Relaxed surfaces of V6C5 (P3112)

Miller indices refer to the conventional cell with roughly a = 5.1 Å, c = 14.4 Å. A slab's termination, or an adsorbate's site, needn't be the most stable one. Unless it was free, the lattice is the bulk crystal's, which may come from another functional.

A (2-1-14) slab with H added as an adsorbate (C60HV72), relaxed in RPBE with the first 66 atoms held:
133
Lattice="8.8827 0 0 0 17.7027 0 0 0 21.1619" pbc="T T F"
C 5.413 0.405 6.107
C 8.39 0.513 6.112
C 2.413 3.395 6.094
C 5.464 3.395 6.086
C 8.378 6.36 6.083
C 2.413 9.305 6.101
C 5.461 9.306 6.093
C 8.415 12.211 6.105
C 5.438 12.32 6.114
C 2.525 15.202 6.1
C 8.372 15.204 6.084
C 2.482 0.464 6.164
C 2.482 6.354 6.152
C 5.397 6.355 6.156
C 2.466 12.269 6.159
V 1.119 1.822 6.335
V 6.743 1.836 6.323
V 3.95 1.975 6.274
V 1.093 4.958 6.307
V 6.792 4.96 6.305
V 6.756 7.748 6.329
V 1.126 7.752 6.325
V 3.938 7.853 6.317
V 3.95 10.703 6.328
V 1.092 10.923 6.348
V 6.792 10.87 6.294
V 3.82 13.639 6.335
V 7.088 13.647 6.329
V 0.996 13.773 6.268
V 0.992 16.603 6.331
V 7.029 16.768 6.3
V 3.939 4.851 6.359
V 3.853 16.816 6.352
V 8.382 6.347 8.134
V 8.385 0.493 8.18
V 5.438 12.292 8.174
V 5.519 0.349 8.32
C 0.978 1.919 8.283
C 6.892 1.917 8.272
V 2.382 3.426 8.278
V 5.501 3.424 8.277
C 0.97 4.873 8.291
C 3.94 4.859 8.278
C 6.911 4.87 8.29
V 2.382 6.307 8.349
V 5.503 6.294 8.343
C 0.983 7.809 8.287
C 6.892 7.813 8.275
V 2.395 9.335 8.27
V 5.507 9.391 8.304
C 0.991 10.786 8.28
C 3.966 10.759 8.298
C 6.904 10.772 8.287
V 8.304 12.144 8.312
C 3.958 13.714 8.298
C 6.942 13.72 8.272
V 2.544 15.229 8.276
V 8.316 15.294 8.307
C 0.979 16.656 8.299
C 3.948 16.689 8.287
C 6.92 16.674 8.294
V 2.362 0.389 8.366
V 8.383 3.411 8.44
V 8.387 9.241 8.397
V 2.581 12.197 8.369
V 5.432 15.152 8.409
V 3.941 4.842 10.222
V 6.823 1.942 10.315
V 1.063 1.955 10.322
V 1.078 7.904 10.343
V 6.803 7.863 10.296
V 0.991 10.804 10.254
V 3.861 13.808 10.344
V 7.022 13.758 10.293
V 3.948 16.71 10.273
C 2.45 0.439 10.384
C 5.426 0.443 10.373
C 2.469 3.381 10.373
C 5.412 3.378 10.372
C 8.382 3.391 10.385
V 1.061 4.826 10.385
V 6.822 4.825 10.384
C 2.451 6.334 10.39
C 5.42 6.333 10.379
C 2.478 9.281 10.368
C 5.42 9.298 10.363
C 8.389 9.267 10.376
V 3.875 10.661 10.355
V 6.985 10.728 10.387
C 2.5 12.236 10.391
C 8.399 12.242 10.367
C 2.46 15.179 10.371
C 5.434 15.165 10.38
C 8.407 15.194 10.365
V 1.062 16.561 10.351
V 6.838 16.618 10.387
V 3.941 1.911 10.521
V 3.944 7.758 10.484
V 0.997 13.662 10.494
V 8.383 0.402 12.339
V 2.336 0.483 12.328
V 5.552 0.487 12.335
V 8.381 3.393 12.303
V 2.3 6.414 12.339
V 5.561 6.428 12.328
V 8.294 9.138 12.31
V 5.433 9.351 12.332
V 2.644 12.313 12.335
V 8.256 12.324 12.331
V 5.523 15.043 12.312
V 8.393 15.253 12.333
V 2.347 3.283 12.358
V 5.537 3.291 12.355
V 8.39 6.275 12.39
V 2.588 9.188 12.363
V 5.438 12.182 12.395
V 2.372 15.108 12.363
H 3.874 16.663 12.433
C 0.959 1.893 12.505
C 6.919 1.894 12.505
C 6.923 7.787 12.498
C 1.001 13.636 12.545
C 6.902 13.689 12.505
C 3.939 1.907 12.575
C 1.023 4.854 12.576
C 6.855 4.854 12.57
C 3.949 7.737 12.55
C 0.971 7.846 12.556
C 3.93 10.752 12.578
C 6.966 10.754 12.563
C 3.975 13.734 12.55
C 1.008 16.65 12.559
C 6.865 16.65 12.553

A (2-1-14) slab with H added as an adsorbate (C60HV72), relaxed in RPBE with the first 66 atoms held:
133
Lattice="8.8827 0 0 0 17.7027 0 0 0 21.1619" pbc="T T F"
C 5.413 0.405 6.107
C 8.39 0.513 6.112
C 2.413 3.395 6.094
C 5.464 3.395 6.086
C 8.378 6.36 6.083
C 2.413 9.305 6.101
C 5.461 9.306 6.093
C 8.415 12.211 6.105
C 5.438 12.32 6.114
C 2.525 15.202 6.1
C 8.372 15.204 6.084
C 2.482 0.464 6.164
C 2.482 6.354 6.152
C 5.397 6.355 6.156
C 2.466 12.269 6.159
V 1.119 1.822 6.335
V 6.743 1.836 6.323
V 3.95 1.975 6.274
V 1.093 4.958 6.307
V 6.792 4.96 6.305
V 6.756 7.748 6.329
V 1.126 7.752 6.325
V 3.938 7.853 6.317
V 3.95 10.703 6.328
V 1.092 10.923 6.348
V 6.792 10.87 6.294
V 3.82 13.639 6.335
V 7.088 13.647 6.329
V 0.996 13.773 6.268
V 0.992 16.603 6.331
V 7.029 16.768 6.3
V 3.939 4.851 6.359
V 3.853 16.816 6.352
V 8.382 6.347 8.134
V 8.385 0.493 8.18
V 5.438 12.292 8.174
V 5.519 0.349 8.32
C 0.978 1.919 8.283
C 6.892 1.917 8.272
V 2.382 3.426 8.278
V 5.501 3.424 8.277
C 0.97 4.873 8.291
C 3.94 4.859 8.278
C 6.911 4.87 8.29
V 2.382 6.307 8.349
V 5.503 6.294 8.343
C 0.983 7.809 8.287
C 6.892 7.813 8.275
V 2.395 9.335 8.27
V 5.507 9.391 8.304
C 0.991 10.786 8.28
C 3.966 10.759 8.298
C 6.904 10.772 8.287
V 8.304 12.144 8.312
C 3.958 13.714 8.298
C 6.942 13.72 8.272
V 2.544 15.229 8.276
V 8.316 15.294 8.307
C 0.979 16.656 8.299
C 3.948 16.689 8.287
C 6.92 16.674 8.294
V 2.362 0.389 8.366
V 8.383 3.411 8.44
V 8.387 9.241 8.397
V 2.581 12.197 8.369
V 5.432 15.152 8.409
V 3.941 4.839 10.225
V 6.823 1.943 10.309
V 1.062 1.955 10.315
V 1.077 7.903 10.342
V 6.803 7.862 10.296
V 0.99 10.802 10.253
V 3.862 13.81 10.349
V 7.022 13.755 10.292
V 3.946 16.715 10.265
C 2.451 0.44 10.392
C 5.423 0.445 10.38
C 2.466 3.383 10.38
C 5.416 3.38 10.379
C 8.381 3.393 10.377
V 1.056 4.832 10.381
V 6.827 4.831 10.379
C 2.451 6.335 10.39
C 5.42 6.334 10.379
C 2.478 9.281 10.368
C 5.42 9.297 10.362
C 8.389 9.266 10.375
V 3.875 10.66 10.354
V 6.984 10.726 10.385
C 2.501 12.233 10.39
C 8.399 12.239 10.363
C 2.463 15.182 10.374
C 5.432 15.168 10.381
C 8.407 15.193 10.363
V 1.065 16.561 10.356
V 6.836 16.617 10.39
V 3.944 7.757 10.482
V 0.997 13.659 10.488
V 3.94 1.913 10.573
V 8.38 0.389 12.345
V 2.293 0.492 12.339
V 5.589 0.489 12.343
V 8.381 3.396 12.294
V 2.301 6.416 12.338
V 5.56 6.429 12.327
V 8.294 9.139 12.309
V 5.433 9.35 12.331
V 2.645 12.305 12.333
V 8.261 12.313 12.326
V 5.534 15.028 12.313
V 8.391 15.242 12.333
V 2.307 3.315 12.366
V 5.575 3.318 12.363
V 8.391 6.281 12.385
V 2.587 9.186 12.361
V 5.436 12.18 12.394
V 2.349 15.081 12.366
C 0.94 1.893 12.498
C 6.939 1.894 12.501
C 3.948 7.736 12.55
C 6.922 7.789 12.497
C 0.996 13.629 12.548
C 6.906 13.681 12.502
C 1.013 4.859 12.572
C 6.864 4.86 12.564
C 0.972 7.849 12.554
C 3.93 10.749 12.578
C 6.965 10.751 12.562
C 3.973 13.742 12.557
C 1.014 16.641 12.57
C 6.86 16.641 12.562
C 3.936 1.819 12.656
H 3.944 2.699 13.456
